Relaxed point defects in In3AlO6 (R-3)

Each is one defect in a periodic cell, named by the atoms that it adds and removes. Nearby atoms may have rearranged, and its site needn't be the most stable one. Unless it was free, the lattice is the bulk crystal's, which may come from another functional.

One interstitial Ni atom (Al8In24NiO48, charge +4), loosely relaxed in r2SCAN:
81
Lattice="0 0 -10.4599 -8.8503 5.1097 -3.4867 8.8503 5.1097 -3.4867" pbc="T T T"
O 0.525 8.914 -15.962
In -1.609 8.216 -15.353
O 2.836 7.83 -14.688
O 5.148 6.103 -14.613
O -0.92 9.082 -13.438
O 3.717 4.05 -13.184
O 0.557 3.675 -12.796
O -1.477 5.293 -12.833
O 0.902 6.3 -12.816
In -3.534 5.65 -12.707
In 5.174 5.61 -12.564
In 2.225 7.945 -12.65
O 7.455 5.31 -12.475
In -6.31 4.721 -11.867
In -1.37 3.392 -11.813
In 2.137 4.779 -11.764
O -5.269 6.502 -11.708
In -0.771 7.053 -11.731
O -2.828 7.519 -11.714
O 3.461 6.481 -11.622
O 5.361 3.849 -11.201
O -3.463 3.902 -11.241
O 0.617 8.697 -11.226
O 2.711 2.711 -11.126
Al 4.37 7.695 -10.494
Al -0.001 0.002 -10.395
O -7.405 4.886 -9.952
O -0.979 3.929 -9.813
O 1.649 4.979 -9.697
O -0.631 6.7 -9.681
O -3.847 6.297 -9.345
O 5.006 6.29 -9.33
O 2.903 7.903 -9.309
In -3.125 4.336 -9.219
In 5.766 4.321 -9.164
In 2.271 2.937 -9.078
In 0.818 8.213 -9.098
O 0.868 1.111 -8.988
Al 0.023 5.204 -8.713
In -0.933 2.398 -8.38
In 3.07 5.983 -8.279
In -2.252 7.339 -8.324
O -2.996 2.408 -8.223
O -5.097 4.012 -8.228
In -5.721 6.025 -8.242
O 3.881 3.985 -8.135
O -0.929 9.023 -7.998
O -1.647 5.271 -7.754
Ni -0.001 0.002 -7.662
O 0.653 3.654 -7.715
O 7.222 5.34 -7.738
O 0.992 6.518 -7.64
Al 4.477 2.59 -7.008
O -0.528 1.367 -6.465
O -2.91 7.411 -6.325
O -5.486 6.328 -6.195
O 3.486 6.306 -6.211
O -3.529 3.744 -5.859
O 2.943 2.741 -5.842
O 5.39 3.757 -5.823
In 0.857 3.066 -5.677
In -2.192 5.347 -5.733
In 6.703 5.408 -5.61
In 1.406 6.788 -5.591
Al 4.494 7.599 -5.226
Al -0.001 0.001 -5.072
In -2.358 2.254 -4.758
In -5.228 4.603 -4.839
In 3.645 4.574 -4.791
O -0.924 3.801 -4.74
O 1.51 4.869 -4.65
O -0.586 6.424 -4.735
O -7.348 4.905 -4.512
O 1.011 1.298 -4.252
O -3.741 6.159 -4.268
Al 0.004 5.049 -3.521
O -4.962 3.996 -2.838
O -2.736 2.307 -2.708
In 1.331 1.714 -2.124
Al 4.333 2.53 -1.739
O -0.572 1.406 -1.025

One interstitial Ni atom (Al8In24NiO48), loosely relaxed in r2SCAN:
81
Lattice="0 0 -10.4599 -8.8503 5.1097 -3.4867 8.8503 5.1097 -3.4867" pbc="T T T"
O 0.59 8.818 -16.29
In -1.445 8.533 -15.458
O 2.823 7.87 -14.653
Ni 0.071 7.758 -13.598
O -0.965 9.281 -13.436
O -5.073 4.065 -13.201
O 3.761 4.069 -13.212
O 0.976 6.227 -12.871
O 7.333 5.363 -12.839
O 0.589 3.692 -12.742
O -1.496 5.254 -12.733
In -3.608 5.606 -12.612
In 5.211 5.65 -12.62
In 2.299 8.053 -12.551
Al 4.411 2.548 -12.191
Al -4.414 2.556 -12.19
In -1.365 3.348 -11.753
In -6.672 4.79 -11.753
In 2.2 4.772 -11.78
O -5.334 6.47 -11.633
O 3.487 6.483 -11.602
In -0.853 7.035 -11.571
O -2.92 7.479 -11.637
O 2.795 2.731 -11.177
O -3.434 3.871 -11.166
O 5.391 3.882 -11.214
O 0.622 8.751 -11.11
Al 0.019 0.024 -10.46
O -0.97 3.766 -9.702
O 1.638 4.927 -9.734
O -7.154 5.027 -9.687
O -0.648 6.589 -9.618
O 0.926 1.198 -9.266
O -3.829 6.264 -9.305
O 5.008 6.256 -9.282
O 2.932 7.864 -9.262
In 5.829 4.282 -9.164
In 2.259 2.874 -9.127
In -3.044 4.268 -9.116
In 0.827 8.183 -9.072
Al 0.019 5.079 -8.666
In -0.805 2.031 -8.262
In 3.071 5.931 -8.29
In -5.759 5.98 -8.28
In -2.259 7.331 -8.285
O 3.87 3.956 -8.158
O -2.926 2.343 -8.119
O -4.963 3.981 -8.089
O -0.929 9.007 -8.104
O 0.69 3.594 -7.7
O -1.643 5.269 -7.676
O 7.22 5.292 -7.701
O 1.005 6.416 -7.678
Al 4.431 2.567 -6.979
Al -4.412 2.554 -6.938
O -2.831 7.458 -6.263
O -0.641 1.615 -6.198
O -5.394 6.336 -6.226
O 3.458 6.34 -6.234
O 2.951 2.778 -5.804
O -3.503 3.736 -5.765
O 5.367 3.75 -5.8
In 0.83 3.082 -5.644
In -2.195 5.397 -5.639
In 6.686 5.419 -5.642
In 1.395 6.83 -5.634
Al 0.029 0.074 -5.207
In -2.248 2.223 -4.787
In -5.23 4.599 -4.787
In 3.625 4.606 -4.808
O 1.501 4.889 -4.668
O -0.595 6.458 -4.715
O -0.933 3.89 -4.622
O -7.333 4.921 -4.631
O 0.998 1.366 -4.191
O 5.086 6.147 -4.212
O -3.759 6.153 -4.204
Al -0.012 5.029 -3.484
O -2.784 2.354 -2.737
In 1.381 1.719 -2.152
O -0.557 1.386 -1.186

One interstitial Ni atom (Al8In24NiO48, charge +1, atomic moments summing to 1.1 μB), loosely relaxed in r2SCAN:
81
Lattice="0 0 -10.4599 -8.8503 5.1097 -3.4867 8.8503 5.1097 -3.4867" pbc="T T T"
O 0.55 8.863 -16.143
In -1.537 8.361 -15.375
O 2.821 7.837 -14.675
Ni 0.016 10.198 -14.573
Al 8.836 5.107 -13.929
O -0.939 8.944 -13.264
O 3.73 4.057 -13.214
O 0.569 3.715 -12.786
O -1.483 5.322 -12.804
O 7.294 5.305 -12.822
O 0.928 6.326 -12.805
In -3.568 5.645 -12.666
In 5.193 5.616 -12.63
In 2.275 7.981 -12.606
In -1.369 3.397 -11.818
In -6.441 4.749 -11.797
In 2.154 4.79 -11.779
In -0.783 7.145 -11.784
O -5.303 6.494 -11.68
O -2.882 7.491 -11.656
O 3.491 6.463 -11.613
O 2.747 2.728 -11.165
O -3.452 3.895 -11.22
O 5.367 3.853 -11.197
O 0.659 8.703 -11.165
O -0.991 3.856 -9.783
O -7.136 4.921 -9.684
O 1.637 4.942 -9.72
O -0.647 6.645 -9.729
O -3.857 6.282 -9.326
O 5.022 6.263 -9.302
O 2.927 7.867 -9.289
O 0.883 1.161 -9.165
In -3.096 4.308 -9.175
In 2.237 2.891 -9.113
In 5.797 4.289 -9.15
In 0.819 8.175 -9.107
Al 0.002 5.152 -8.726
Al -8.82 5.114 -8.556
In -0.9 2.223 -8.386
In 3.063 5.947 -8.296
In -5.766 5.97 -8.278
In -2.252 7.339 -8.337
O -2.959 2.373 -8.178
O 3.857 3.963 -8.153
O -4.991 3.971 -8.123
O -0.918 9.008 -8.113
O 0.631 3.622 -7.718
O -1.649 5.289 -7.735
O 7.226 5.298 -7.685
O 0.975 6.462 -7.681
Al -4.427 2.558 -6.972
Al 4.442 2.577 -6.993
O -0.6 1.46 -6.291
O -2.872 7.428 -6.307
O -5.446 6.328 -6.224
O 3.446 6.341 -6.248
O 2.923 2.761 -5.828
O -3.497 3.731 -5.802
O 5.356 3.761 -5.815
In 0.82 3.07 -5.666
In -2.188 5.387 -5.692
In 6.68 5.426 -5.614
In 1.371 6.84 -5.629
Al 4.456 7.637 -5.247
In -2.255 2.221 -4.799
In -5.233 4.595 -4.828
In 3.61 4.599 -4.819
O -0.923 3.877 -4.684
O 1.493 4.91 -4.669
O -0.601 6.483 -4.701
O -7.349 4.903 -4.595
O 0.975 1.348 -4.191
O 5.079 6.143 -4.223
O -3.763 6.153 -4.246
Al 0.002 5.1 -3.509
O -5.021 4.042 -2.793
O -2.761 2.349 -2.748
In 1.352 1.727 -2.135
Al 4.367 2.538 -1.75
O -0.564 1.411 -1.132

One interstitial Ni atom (Al8In24NiO48, charge +3, atomic moments summing to 1 μB), loosely relaxed in r2SCAN:
81
Lattice="0 0 -10.4599 -8.8503 5.1097 -3.4867 8.8503 5.1097 -3.4867" pbc="T T T"
O 0.535 8.918 -15.976
In -1.595 8.235 -15.296
O 2.833 7.844 -14.694
O 5.137 6.12 -14.623
Ni -0.001 10.202 -14.615
O -0.98 8.933 -13.297
O 3.733 4.059 -13.2
O 0.561 3.685 -12.799
O -1.478 5.308 -12.836
O 0.914 6.306 -12.816
In -3.547 5.65 -12.691
In 5.2 5.608 -12.572
In 2.237 7.952 -12.648
O 7.443 5.305 -12.509
Al -0.009 10.198 -12.049
In -6.354 4.749 -11.875
In -1.371 3.404 -11.818
In 2.149 4.786 -11.775
In -0.783 7.113 -11.77
O -5.282 6.499 -11.692
O -2.869 7.489 -11.663
O 3.48 6.477 -11.629
O 2.73 2.725 -11.16
O -3.457 3.905 -11.233
O 5.351 3.853 -11.192
O 0.658 8.708 -11.194
Al 4.386 7.685 -10.491
Al 0.007 0.022 -10.4
O -7.368 4.876 -9.903
O -0.98 3.921 -9.811
O 1.647 4.971 -9.707
O -0.637 6.698 -9.704
O -3.859 6.291 -9.316
O 5.013 6.275 -9.326
O 2.915 7.89 -9.303
In -3.111 4.334 -9.206
O 0.903 1.179 -9.123
In 2.261 2.92 -9.108
In 5.771 4.293 -9.142
In 0.817 8.207 -9.101
Al 0.016 5.2 -8.723
In -0.895 2.352 -8.407
In -5.755 5.996 -8.264
In 3.069 5.972 -8.285
In -2.25 7.348 -8.322
O -2.968 2.405 -8.21
O -5.073 3.996 -8.209
O 3.864 3.976 -8.134
O -0.925 9.031 -8.011
O -1.646 5.288 -7.752
O 0.641 3.658 -7.71
O 7.221 5.341 -7.712
O 0.988 6.512 -7.652
Al 4.46 2.577 -6.994
O -0.546 1.346 -6.443
O -2.884 7.427 -6.306
O -5.474 6.326 -6.214
O 3.479 6.316 -6.218
O -3.518 3.741 -5.851
O 2.931 2.74 -5.834
O 5.377 3.76 -5.816
In 0.844 3.062 -5.681
In -2.189 5.36 -5.728
In 6.695 5.417 -5.608
In 1.401 6.802 -5.601
Al 4.484 7.616 -5.228
In -2.343 2.243 -4.764
In -5.227 4.603 -4.843
In 3.635 4.58 -4.798
O -0.925 3.809 -4.733
O 1.507 4.877 -4.659
O -0.58 6.429 -4.735
O -7.348 4.901 -4.544
O -3.745 6.159 -4.263
O 0.993 1.303 -4.247
Al 0.008 5.061 -3.52
O -4.978 4.012 -2.832
O -2.748 2.326 -2.717
In 1.336 1.716 -2.131
Al 4.345 2.537 -1.752
O -0.581 1.412 -1.06

One interstitial Co atom (Al8CoIn24O48, charge +3), loosely relaxed in r2SCAN:
81
Lattice="0 0 -10.4599 -8.8503 5.1097 -3.4867 8.8503 5.1097 -3.4867" pbc="T T T"
O 0.536 8.902 -15.99
In -1.586 8.245 -15.34
O 2.842 7.829 -14.685
O 5.142 6.111 -14.627
O -0.932 9.045 -13.393
O 3.726 4.053 -13.194
O 0.563 3.684 -12.794
O -1.476 5.304 -12.823
O 0.908 6.308 -12.815
In -3.543 5.645 -12.697
In 5.196 5.607 -12.575
In 2.231 7.961 -12.649
O 7.439 5.306 -12.505
In -6.348 4.726 -11.854
In -1.367 3.393 -11.812
In 2.147 4.783 -11.771
In -0.775 7.092 -11.753
O -5.275 6.495 -11.7
O -2.846 7.508 -11.696
O 3.471 6.478 -11.63
O 5.358 3.845 -11.199
O -3.453 3.898 -11.237
O 0.63 8.704 -11.21
O 2.72 2.713 -11.14
Al 4.379 7.688 -10.492
Al -0.001 0.002 -10.385
O -7.368 4.894 -9.906
O -0.98 3.912 -9.802
O 1.646 4.969 -9.707
O -0.638 6.692 -9.697
O -3.854 6.292 -9.336
O 5.008 6.281 -9.328
O 2.907 7.893 -9.307
In -3.117 4.332 -9.21
In 5.778 4.309 -9.163
In 2.258 2.918 -9.088
In 0.813 8.21 -9.101
O 0.873 1.127 -9.017
Al 0.02 5.197 -8.72
In -0.919 2.363 -8.366
In -5.752 6.005 -8.265
In 3.067 5.972 -8.285
In -2.254 7.342 -8.325
O -2.987 2.406 -8.215
O -5.079 4.004 -8.21
O 3.873 3.977 -8.143
O -0.93 9.025 -8.014
O -1.649 5.281 -7.75
Co -0.001 0.002 -7.651
O 0.651 3.66 -7.713
O 7.223 5.325 -7.723
O 0.988 6.51 -7.655
Al 4.467 2.585 -7.005
O -0.554 1.396 -6.419
O -2.895 7.417 -6.316
O -5.475 6.325 -6.209
O 3.479 6.313 -6.221
O -3.521 3.739 -5.85
O 2.934 2.744 -5.841
O 5.38 3.758 -5.822
In 0.841 3.063 -5.676
In -2.191 5.356 -5.723
In 6.702 5.413 -5.615
In 1.398 6.808 -5.602
Al 4.49 7.606 -5.232
Al 0.001 0.002 -5.093
In -2.322 2.238 -4.781
In -5.23 4.599 -4.838
In 3.637 4.581 -4.798
O -0.925 3.821 -4.722
O 1.507 4.88 -4.657
O -0.588 6.432 -4.727
O -7.349 4.904 -4.528
O -3.748 6.153 -4.264
O 0.999 1.305 -4.236
Al 0.004 5.06 -3.519
O -4.975 4.006 -2.828
O -2.738 2.318 -2.725
In 1.335 1.711 -2.127
Al 4.341 2.53 -1.745
O -0.572 1.406 -1.041

One interstitial Co atom (Al8CoIn24O48, charge +1, atomic moments summing to 2 μB), loosely relaxed in r2SCAN:
81
Lattice="0 0 -10.4599 -8.8503 5.1097 -3.4867 8.8503 5.1097 -3.4867" pbc="T T T"
O 0.573 8.842 -16.217
In -1.503 8.353 -15.321
O 2.819 7.852 -14.672
O 3.751 4.07 -13.204
O -0.975 8.929 -13.201
O 0.573 3.722 -12.771
O -1.486 5.329 -12.782
O 0.923 6.331 -12.786
O 7.359 5.313 -12.729
In -3.575 5.646 -12.65
In 5.225 5.619 -12.604
In 2.248 7.994 -12.615
In -1.369 3.4 -11.803
In -6.478 4.756 -11.833
In 2.167 4.801 -11.774
In -0.795 7.157 -11.765
O -5.314 6.487 -11.659
O 3.495 6.476 -11.624
O -2.902 7.482 -11.63
O 2.765 2.743 -11.169
O -3.451 3.9 -11.206
O 5.38 3.861 -11.185
O 0.66 8.715 -11.149
Al -0.002 0.009 -10.448
O -0.992 3.864 -9.765
O -7.235 4.926 -9.715
O 1.638 4.948 -9.718
O -0.656 6.656 -9.712
O -3.869 6.285 -9.297
O 5.009 6.266 -9.299
O 2.924 7.873 -9.284
O 0.91 1.199 -9.24
In -3.099 4.317 -9.163
In 2.242 2.897 -9.118
In 5.788 4.288 -9.129
In 0.814 8.185 -9.097
Al 0.004 5.161 -8.718
In -0.877 2.247 -8.345
In -5.797 5.968 -8.28
In 3.062 5.953 -8.288
In -2.258 7.35 -8.317
O -2.957 2.389 -8.172
O -5.023 3.98 -8.141
O 3.849 3.965 -8.138
O -0.933 9.027 -8.106
O 0.644 3.641 -7.699
O -1.65 5.297 -7.72
O 7.206 5.301 -7.662
O 0.981 6.463 -7.683
Co -0.002 0.009 -7.628
Al -4.439 2.565 -6.975
Al 4.429 2.574 -6.975
O -2.845 7.444 -6.28
O -0.643 1.506 -6.227
O -5.433 6.34 -6.226
O 3.454 6.339 -6.232
O 2.909 2.76 -5.812
O -3.504 3.743 -5.81
O 5.344 3.762 -5.798
In -2.185 5.394 -5.677
In 0.806 3.075 -5.641
In 6.672 5.433 -5.61
In 1.376 6.84 -5.631
Al -0.003 0.008 -5.064
In -2.267 2.232 -4.792
In -5.232 4.606 -4.83
In 3.612 4.602 -4.801
O -0.932 3.896 -4.654
O 1.497 4.915 -4.651
O -0.587 6.481 -4.684
O -7.347 4.914 -4.62
O 0.976 1.339 -4.176
O 5.095 6.148 -4.197
O -3.759 6.158 -4.234
Al 0.001 5.108 -3.487
O -5.02 4.048 -2.792
O -2.769 2.36 -2.74
In 1.358 1.737 -2.124
Al -4.394 2.537 -1.745
Al 4.383 2.548 -1.745
O -0.577 1.415 -1.132

One interstitial Co atom (Al8CoIn24O48, charge +2, atomic moments summing to 2.9 μB), loosely relaxed in r2SCAN:
81
Lattice="0 0 -10.4599 -8.8503 5.1097 -3.4867 8.8503 5.1097 -3.4867" pbc="T T T"
O 0.57 8.857 -16.106
In -1.554 8.28 -15.356
O 2.842 7.832 -14.68
Co -0.004 10.204 -14.569
Al 8.846 5.109 -13.895
O -0.952 8.947 -13.287
O 3.741 4.057 -13.207
O 0.57 3.704 -12.788
O -1.477 5.322 -12.808
O 0.919 6.324 -12.807
In -3.552 5.645 -12.685
O 7.384 5.297 -12.628
In 5.212 5.605 -12.603
In 2.255 7.972 -12.63
In -1.366 3.397 -11.822
In -6.395 4.726 -11.845
In 2.159 4.789 -11.78
In -0.785 7.136 -11.775
O -5.296 6.484 -11.694
O -2.879 7.49 -11.662
O 3.49 6.467 -11.631
O 2.744 2.723 -11.161
O 5.374 3.84 -11.197
O -3.45 3.896 -11.233
O 0.658 8.711 -11.177
Al 4.402 7.675 -10.482
O -0.989 3.895 -9.799
O -7.243 4.92 -9.783
O 1.641 4.954 -9.722
O -0.647 6.68 -9.717
O -3.872 6.285 -9.325
O 5.014 6.264 -9.321
O 2.918 7.877 -9.301
In -3.114 4.326 -9.197
O 0.88 1.171 -9.105
In 2.243 2.903 -9.11
In 5.776 4.286 -9.147
In 0.816 8.196 -9.099
Al 0.011 5.184 -8.73
In -0.907 2.329 -8.37
In -5.786 5.977 -8.286
In 3.066 5.957 -8.296
In -2.26 7.34 -8.336
O -2.971 2.394 -8.206
O -5.038 3.984 -8.167
O 3.854 3.965 -8.148
O -0.93 9.02 -8.06
O 0.64 3.658 -7.711
O -1.653 5.288 -7.748
O 7.215 5.295 -7.694
O 0.985 6.484 -7.679
Al 4.441 2.573 -6.998
O -0.616 1.476 -6.315
O -2.879 7.42 -6.313
O -5.461 6.323 -6.227
O 3.467 6.323 -6.237
O 2.916 2.751 -5.834
O -3.505 3.728 -5.832
O 5.361 3.756 -5.82
In 0.822 3.077 -5.662
In -2.187 5.365 -5.712
In 6.69 5.418 -5.614
In 1.39 6.823 -5.627
Al 4.48 7.617 -5.244
Al 0.007 0.006 -5.054
In -2.276 2.222 -4.804
In -5.228 4.595 -4.844
In 3.625 4.587 -4.809
O -0.927 3.864 -4.686
O 1.505 4.901 -4.658
O -0.589 6.453 -4.72
O -7.347 4.908 -4.564
O -3.753 6.149 -4.26
O 0.978 1.331 -4.199
O 5.12 6.126 -4.195
Al 0.004 5.088 -3.509
O -4.99 4.02 -2.819
O -2.744 2.331 -2.745
In 1.347 1.722 -2.124
Al 4.357 2.53 -1.755
O -0.572 1.408 -1.08

One interstitial Co atom (Al8CoIn24O48, charge +4, atomic moments summing to 1 μB), loosely relaxed in r2SCAN:
81
Lattice="0 0 -10.4599 -8.8503 5.1097 -3.4867 8.8503 5.1097 -3.4867" pbc="T T T"
Al 0 10.218 -17.362
O 0.531 8.906 -15.98
In -1.602 8.221 -15.37
O 2.84 7.828 -14.683
O 5.147 6.103 -14.616
Co 0.005 10.213 -14.625
O -0.918 9.098 -13.457
O 3.72 4.051 -13.182
O 0.56 3.676 -12.792
O -1.475 5.289 -12.825
O 0.903 6.301 -12.815
In -3.533 5.652 -12.708
In 2.228 7.946 -12.652
In 5.189 5.607 -12.566
O 7.452 5.304 -12.475
In -6.316 4.714 -11.877
In -1.366 3.381 -11.809
In 2.139 4.775 -11.764
O -5.268 6.497 -11.706
In -0.773 7.051 -11.733
O -2.829 7.522 -11.711
O 3.464 6.478 -11.627
O 5.365 3.846 -11.196
O -3.458 3.899 -11.244
O 0.61 8.699 -11.246
O 2.715 2.711 -11.125
Al 4.368 7.694 -10.495
O -7.405 4.905 -9.96
O -0.977 3.927 -9.807
O 1.651 4.979 -9.7
O -0.626 6.7 -9.685
O -3.844 6.298 -9.342
O 4.998 6.289 -9.329
O 2.898 7.903 -9.314
In -3.13 4.334 -9.222
In 5.762 4.32 -9.161
In 2.259 2.927 -9.078
In 0.814 8.221 -9.098
O 0.869 1.113 -8.984
Al 0.027 5.205 -8.712
In -0.931 2.401 -8.36
In 3.064 5.984 -8.279
In -2.247 7.345 -8.327
O -2.998 2.411 -8.221
O -5.101 4.013 -8.224
In -5.724 6.028 -8.242
O 3.875 3.982 -8.137
O -0.93 9.025 -8.002
O -1.648 5.274 -7.756
O 0.656 3.664 -7.709
O 7.216 5.333 -7.74
O 0.99 6.52 -7.645
Al 4.474 2.589 -7.007
O -0.534 1.383 -6.45
O -2.914 7.407 -6.327
O -5.484 6.331 -6.194
O 3.484 6.305 -6.213
O -3.532 3.742 -5.857
O 2.943 2.743 -5.84
O 5.388 3.757 -5.823
In 0.855 3.062 -5.675
In -2.187 5.342 -5.732
In 6.708 5.405 -5.608
In 1.402 6.797 -5.596
Al 4.496 7.594 -5.226
Al -0.004 0.019 -5.07
In -2.351 2.247 -4.766
In -5.236 4.603 -4.841
In 3.647 4.574 -4.791
O -0.924 3.803 -4.731
O 1.511 4.872 -4.651
O -0.588 6.423 -4.73
O -7.349 4.904 -4.514
O -3.741 6.155 -4.27
O 1.015 1.299 -4.243
Al 0.004 5.048 -3.52
O -4.956 3.99 -2.841
O -2.735 2.304 -2.713
In 1.328 1.71 -2.116
Al 4.333 2.53 -1.735
O -0.571 1.403 -1.019
